Relaxed surfaces of Sc6WO12 (R-3)

Miller indices refer to the conventional cell with roughly a = 9.3 Å, c = 8.7 Å. A slab's termination, or an adsorbate's site, needn't be the most stable one. Unless it was free, the lattice is the bulk crystal's, which may come from another functional.

A (21-31) slab (48 O, 24 Sc and 4 W atoms), relaxed in r2SCAN:
76
Lattice="6.0772 0 0 2.8478 12.3885 0 0 0 27.1919" pbc="T T F"
O 5.649 4.245 7.588
O 5.011 8.784 8.488
O 1.913 0.043 8.651
O 1.988 7.123 8.749
O 5.349 1.711 8.853
O 1.739 3.026 8.857
W 6.035 3.528 9.099
Sc 3.232 1.536 9.207
Sc 5.551 10.59 9.231
Sc 2.722 5.307 9.515
Sc 6.19 7.326 9.467
Sc 3.271 8.43 9.536
Sc 2.936 12.331 9.561
O 4.172 3.803 9.796
O 6.685 5.19 9.9
O 7.01 11.944 9.909
O 4.278 6.742 9.995
O 3.782 10.434 10.183
O 6.827 9.173 10.3
O 3 1.68 11.152
O 6.221 3.063 11.299
O 0.134 0.2 11.523
O 2.77 5.271 11.502
O 2.787 8.273 11.677
O 6.378 7.015 11.774
Sc 4.001 3.464 11.889
Sc 4.172 0.118 11.991
Sc 4.181 6.666 12.108
Sc 6.958 4.823 12.192
W 7.076 8.76 12.187
Sc 3.748 10.706 12.295
Sc 1.274 1.648 12.39
O 7.682 10.549 12.486
O 5.264 9.216 12.651
O 5.215 12.122 12.819
O 4.99 4.922 12.901
O 2.164 3.31 13.112
O 4.708 1.903 13.199
O 7.447 8.437 13.993
O 3.913 7.03 14.08
O 7.164 5.419 14.29
O 3.71 10.607 14.373
O 0.813 1.125 14.54
O 7.32 12.18 14.706
Sc 4.803 8.693 14.802
Sc 5.177 12.023 14.897
W 5.078 1.581 15.005
Sc 5.197 5.518 15
Sc 1.897 3.674 15.084
Sc 7.982 10.222 15.201
Sc 2.076 6.876 15.303
O 5.776 3.325 15.418
O 3.29 2.068 15.515
O 3.308 5.07 15.69
O 5.944 10.141 15.669
O 5.933 7.278 15.893
O 3.077 8.661 16.04
O 5.327 1.167 16.892
O 5.143 12.295 17.009
O 1.799 3.598 17.197
O 5.47 5.15 17.292
O 7.992 10.785 17.283
O 1.905 6.537 17.396
Sc 5.989 10.398 17.63
Sc 2.806 1.911 17.655
Sc 5.965 3.014 17.725
Sc 3.355 5.033 17.677
Sc 2.845 8.804 17.985
Sc 3.374 12.139 17.961
W 6.12 6.812 18.093
O 4.338 7.314 18.335
O 6.805 8.629 18.339
O 4.09 3.217 18.443
O 4.164 10.298 18.54
O 1.067 1.556 18.704
O 6.506 6.096 19.604

A (11-20) slab (36 O, 18 Sc and 3 W atoms), relaxed in r2SCAN:
57
Lattice="6.0772 0 0 -1.8985 7.6631 0 0 0 28.4531" pbc="T T F"
O 2.209 4.769 7.737
Sc 1.397 2.919 7.797
O 0.417 1.126 8.077
O 3.113 2.378 8.468
Sc 4.046 4.225 8.593
O -1.195 6.127 8.553
O 0 3.806 8.843
Sc 0.872 5.89 8.888
O 2.461 7.266 9.02
W 6.059 0.033 9.463
O 1.891 0.111 10.159
Sc 3.274 1.717 10.425
O 4.05 3.792 10.508
O 5.445 1.481 10.586
O 1.15 5.299 10.732
Sc -0.03 3.502 11.049
O 3.97 6.633 11.234
O 1.826 2.871 11.465
Sc 2.891 4.807 11.818
Sc 0.225 6.737 12.031
O 3.307 0.88 12.315
O -0.603 4.863 12.672
Sc 5.161 0.209 12.857
O 2.026 6.123 13.106
O -0.314 2.329 13.193
Sc 1.901 1.989 13.374
O 1.079 0.038 13.474
O 3.327 3.625 13.586
W -0.949 3.832 14.227
O 0.852 4.038 14.867
O 3.1 7.625 14.979
Sc 2.277 5.674 15.08
O 2.153 1.54 15.347
O 4.492 5.335 15.26
Sc -0.982 7.454 15.596
O 4.782 2.8 15.781
O 0.872 6.783 16.138
Sc 3.954 0.927 16.422
Sc 1.287 2.856 16.635
O 2.352 4.792 16.988
O 0.208 1.03 17.219
Sc 4.209 4.161 17.404
O 3.029 2.364 17.721
O 0.129 3.871 17.945
O -1.266 6.182 17.867
Sc 0.905 5.946 18.028
O 2.288 7.552 18.294
W -1.881 7.63 18.99
O 1.718 0.397 19.433
Sc 3.306 1.773 19.565
O 4.179 3.857 19.61
O 5.374 1.536 19.9
Sc 0.133 3.438 19.86
O 1.065 5.285 19.985
O 3.761 6.537 20.376
O 1.97 2.894 20.716
Sc 2.781 4.744 20.656

A (01-12) slab (36 O, 18 Sc and 3 W atoms), relaxed in r2SCAN:
57
Lattice="6.0772 0 0 0 9.2413 0 0 0 27.1329" pbc="T T F"
O 3.587 3.529 7.468
O 1.361 5.627 8.248
Sc 3.43 5.274 8.271
Sc 2.863 2.435 8.837
O 0.761 2.958 8.842
O 3.512 7.201 8.922
O 5.082 5.171 9.595
O 2.049 0.727 9.657
W 0.79 4.656 9.703
Sc 1.812 7.904 9.66
O 5.907 8.609 9.79
O 2.72 4.182 9.96
Sc 0.104 1.326 10.13
O 4.248 1.984 10.386
Sc 4.734 7.185 10.586
O 1.15 6.2 10.82
O 0.288 3.604 11.295
O 2.993 8.155 11.343
Sc 4.238 3.86 11.513
Sc 2.921 0.92 11.639
O 3.939 5.793 12.04
O 0.769 0.951 12.054
O 2.797 2.768 12.584
O 5.742 7.672 12.555
Sc 2.204 6.751 12.683
O 4.344 0.717 13.194
Sc 0.941 3.295 13.32
O 5.006 3.87 13.523
W 0 0 13.566
O 1.071 5.371 13.61
Sc 5.136 5.946 13.813
O 1.733 8.524 13.939
Sc 3.873 2.49 14.45
O 3.28 6.473 14.549
O 0.336 1.57 14.578
O 2.138 3.448 15.093
O 5.308 8.291 15.079
Sc 3.156 8.321 15.494
Sc 1.84 5.382 15.62
O 3.085 1.086 15.79
O 5.789 5.637 15.838
O 4.928 3.041 16.313
Sc 1.343 2.056 16.547
O 1.829 7.257 16.746
Sc 5.973 7.915 17.003
O 3.357 5.059 17.173
O 0.171 0.632 17.343
W 5.287 4.586 17.43
Sc 4.266 1.337 17.473
O 0.995 4.071 17.538
O 4.028 8.514 17.476
O 2.565 2.041 18.211
O 5.316 6.284 18.291
Sc 3.214 6.806 18.296
O 4.716 3.614 18.885
Sc 2.648 3.967 18.861
O 2.49 5.713 19.665

A (13-41) slab (60 O, 30 Sc and 5 W atoms), relaxed in r2SCAN:
95
Lattice="7.8947 0 0 -1.0245 12.6703 0 0 0 25.593" pbc="T T F"
O 6.562 0.494 7.371
O 1.601 8.132 7.43
O -0.512 11.179 7.566
O 5.867 3.472 7.662
Sc 4.936 1.768 7.787
Sc 0.199 9.256 8
O 3.313 2.847 8.183
Sc 4.204 4.76 8.196
O 4.566 6.812 8.215
W 0.084 0.078 8.424
O 0.429 1.932 8.659
Sc 3.031 8.189 8.75
O 3.911 10.122 8.651
O 1.958 0.042 9.063
Sc 7.134 3.723 9.23
O 2.473 5.382 9.158
O 4.478 0.654 9.388
O 1.4 9.83 9.445
Sc 2.593 11.421 9.495
O 6.907 8.638 9.551
O -0.216 5.728 9.653
Sc 2.316 2.005 9.773
O 5.242 4.78 9.816
Sc 5.798 6.802 9.833
O 6.166 12.247 9.977
Sc 5.308 9.945 10.092
O 1.061 3.642 10.562
W 1.43 5.633 10.601
O 1.602 7.471 10.612
O 4.402 8.216 10.56
O 6.381 2.659 10.713
Sc 0.471 9.186 11.139
O 3.888 11.174 11.141
Sc 5.293 1.008 11.194
O 3.822 2.457 11.381
O 1.492 1.262 11.727
O 6.609 10.253 11.694
Sc 4.849 4.221 11.764
O 3.032 5.456 11.805
O 1.301 11.135 11.777
O 5.624 6.238 11.892
Sc -0.571 12.228 11.925
Sc -0.027 2.726 12.17
O 0.553 5.538 12.374
Sc 3.979 7.356 12.415
O 6.848 0.866 12.572
O 2.751 9.096 12.678
W 2.923 10.985 12.796
O 4.119 0.204 12.915
O 0.022 8.434 13.021
Sc 2.891 1.944 13.178
O 6.317 3.762 13.219
Sc 6.897 6.574 13.423
O 1.246 3.062 13.701
Sc 6.416 9.743 13.667
O 3.838 3.844 13.788
Sc 2.021 5.079 13.829
O 4.544 10.835 13.816
O 5.378 8.039 13.866
O -0.764 11.718 13.898
O 3.048 6.843 14.212
Sc 1.578 8.292 14.399
Sc 6.399 0.114 14.454
O 1.958 10.797 14.452
O 0.489 6.641 14.88
O 2.468 1.084 15.033
O 5.268 1.829 14.981
W 5.44 3.668 14.992
O 5.809 5.658 15.031
Sc 0.538 12.026 15.501
O -0.32 9.724 15.616
Sc 1.072 2.498 15.76
O 1.629 4.52 15.777
Sc 4.554 7.295 15.819
O 7.086 3.572 15.94
O -0.036 0.662 16.042
Sc 3.253 10.549 16.098
O 4.446 12.141 16.148
O 2.392 8.646 16.205
O 4.397 3.919 16.435
Sc -0.264 5.577 16.363
O 4.912 9.258 16.53
Sc 3.839 1.112 16.843
O 6.441 7.368 16.934
O 1.935 11.848 16.942
W 6.786 9.222 17.169
O 2.304 2.488 17.378
Sc 2.667 4.54 17.397
O 3.557 6.453 17.41
Sc 6.671 0.044 17.593
Sc 1.934 7.532 17.806
O 1.003 5.828 17.931
O 6.358 10.792 18.027
O 5.269 1.168 18.163
O 0.308 8.806 18.222

A (10-10) slab (48 O, 24 Sc and 4 W atoms), relaxed in r2SCAN:
76
Lattice="8.7283 0 0 0 9.2413 0 0 0 25.4712" pbc="T T F"
O 0.229 1.052 7.268
O 6.22 3.149 7.71
Sc 8.164 3.057 7.848
O 3.616 4.998 7.795
O 7.847 5.162 7.79
Sc 5.775 5.134 8.25
O 1.157 7.764 8.296
Sc 3.156 6.83 8.473
O 5.145 7.041 8.509
W 0.139 0.015 8.745
O 3.607 1.902 8.992
O 7.729 1.633 9.348
Sc 5.619 2.206 9.334
Sc 2.825 3.778 9.261
O 0.643 3.738 9.37
Sc 0.084 5.824 9.402
O 7.536 8.222 9.421
O 4.818 4.052 9.934
O 2.25 5.715 9.894
O 1.136 0.551 10.168
O 6.854 5.58 10.209
O 3.437 8.083 10.222
Sc 5.558 7.822 10.325
O 5.33 0.631 10.532
Sc 3.231 0.849 10.655
Sc 0.217 2.448 11.038
O 2.324 2.694 11.221
O 6.773 3.006 11.292
W 5.785 4.664 11.531
O 0.401 6.546 11.476
O 4.692 6.197 11.589
Sc 2.606 6.76 11.576
Sc 8.53 8.345 12.249
O 6.485 8.322 12.257
Sc 6.167 1.189 12.379
O 8.277 1.088 12.528
O 1.892 8.587 12.517
O 4.665 3.72 12.693
O 4.063 0.9 12.778
O 0.451 3.532 12.944
O 6.836 5.275 12.955
Sc 2.561 3.432 13.092
Sc 0.199 5.517 13.222
O 2.244 5.54 13.214
Sc 6.122 7.102 13.895
O 4.037 7.665 13.882
W 2.944 9.198 13.94
O 8.327 7.316 13.995
O 1.956 1.614 14.179
O 6.405 1.926 14.25
Sc 8.512 2.173 14.433
Sc 5.498 3.772 14.817
O 3.399 3.99 14.939
Sc 3.171 6.04 15.147
O 5.292 5.779 15.249
O 7.593 4.069 15.303
O 1.874 8.282 15.262
O 3.91 0.568 15.537
O 6.478 8.147 15.577
O 8.085 0.883 16.101
Sc 3.109 2.414 16.138
O 1 2.988 16.123
O 1.193 5.64 16.05
Sc 8.645 8.038 16.069
Sc 5.903 0.843 16.21
O 5.121 2.718 16.479
W 8.589 4.606 16.726
O 3.583 6.821 16.963
Sc 5.572 7.032 16.999
O 7.571 6.098 17.175
Sc 2.953 8.728 17.221
Sc 0.564 1.564 17.623
O 0.881 8.7 17.681
O 5.112 8.864 17.677
O 2.509 1.472 17.761
O 8.499 3.569 18.203

A (01-11) slab (72 O, 36 Sc and 6 W atoms), relaxed in r2SCAN:
114
Lattice="9.2413 0 0 -4.6207 11.8421 0 0 0 28.044" pbc="T T F"
O 7.775 0.002 7.708
Sc 2.148 1.593 7.794
O 5.749 7.831 8.064
O -3.132 11.451 8.117
O 3.805 0.942 8.581
O 0.374 1.785 8.729
O 2.553 3.236 8.746
Sc 5.977 0.598 8.835
Sc 4.01 8.02 8.906
W 4.444 11.772 8.981
O 2.078 8.41 9.431
O 4.151 10.012 9.549
O 3.501 6.122 9.616
Sc -2.407 7.591 9.613
O 0.576 10.844 9.629
Sc -1.467 11.201 9.83
O 5.718 2.227 9.894
Sc 0.861 3.47 9.91
O 7.627 0.433 10.188
Sc 3.804 2.459 10.283
O -1.058 3.56 10.347
O 6.247 5.664 10.315
O -0.651 7.069 10.561
O -1.954 9.4 10.609
Sc 1.457 7.003 10.659
O 5.08 7.872 10.709
Sc 2.104 10.025 10.708
O -3.533 11.736 10.689
O 0.924 5.068 11.21
W 4.577 5.967 11.151
O 1.958 2.655 11.32
O 3.653 0.57 11.372
Sc 7.121 2.209 11.38
O 4.076 4.201 11.492
Sc -1.201 5.233 11.472
Sc 5.403 9.796 11.629
O 1.111 8.587 11.918
O 3.048 6.681 12.095
Sc -0.891 8.542 12.235
O 3.485 9.668 12.275
O 1.548 11.446 12.314
Sc 1.329 1.105 12.477
O 8.476 1.372 12.68
Sc 2.174 4.306 12.721
O 5.335 2.068 12.763
O 7.349 3.823 12.807
O 5.515 5.995 12.817
W 4.653 0.358 13.107
O -0.815 6.576 13.226
O -2.748 8.712 13.158
O -0.743 10.414 13.254
O -3.839 11.129 13.289
Sc 2.468 8.27 13.491
Sc 3.35 11.366 13.558
Sc 5.493 4.015 13.748
O 1.106 2.886 13.802
O 2.997 0.992 13.887
O 3.514 3.889 14.242
O 1.623 5.783 14.157
Sc -0.872 2.76 14.296
Sc 5.891 7.251 14.486
Sc -2.468 10.347 14.553
O 5.436 0.199 14.818
O 3.839 7.488 14.755
O 0.743 8.203 14.791
W -0.032 6.417 14.937
O 2.748 9.904 14.886
O 8.347 0.779 15.227
O 6.513 2.952 15.237
Sc 2.447 2.469 15.323
O -0.714 4.707 15.281
O 5.386 5.403 15.364
Sc 3.291 5.669 15.567
O -1.548 7.171 15.73
O -3.485 8.949 15.769
Sc 0.891 10.075 15.809
O 1.573 0.094 15.949
O -1.111 10.03 16.126
Sc 3.838 8.821 16.415
Sc 5.822 1.541 16.572
O 0.544 2.574 16.552
O 2.662 4.12 16.724
Sc 6.741 4.566 16.664
O 0.968 6.205 16.672
O 3.697 1.707 16.834
W 0.043 0.808 16.893
Sc -2.104 8.592 17.336
O 4.162 10.745 17.335
O 3.533 6.881 17.355
O 1.954 9.217 17.435
Sc -1.457 11.614 17.385
O 0.651 11.548 17.483
O 7.615 1.111 17.729
O 5.679 3.215 17.697
Sc 0.816 4.316 17.761
O 6.235 6.342 17.856
Sc 3.759 3.305 18.134
O -1.097 4.548 18.15
Sc 1.467 7.416 18.214
O 1.119 0.652 18.428
O -0.576 7.773 18.415
Sc 2.407 11.026 18.431
O 5.091 8.605 18.495
O -2.078 10.207 18.613
W 4.797 6.845 19.063
Sc -4.01 10.597 19.138
Sc -1.356 6.177 19.209
O 2.067 3.539 19.298
O 4.247 4.99 19.315
O 0.816 5.832 19.463
O 3.132 7.166 19.927
O 3.492 10.786 19.98
Sc 2.473 5.182 20.25
O 6.087 6.773 20.336
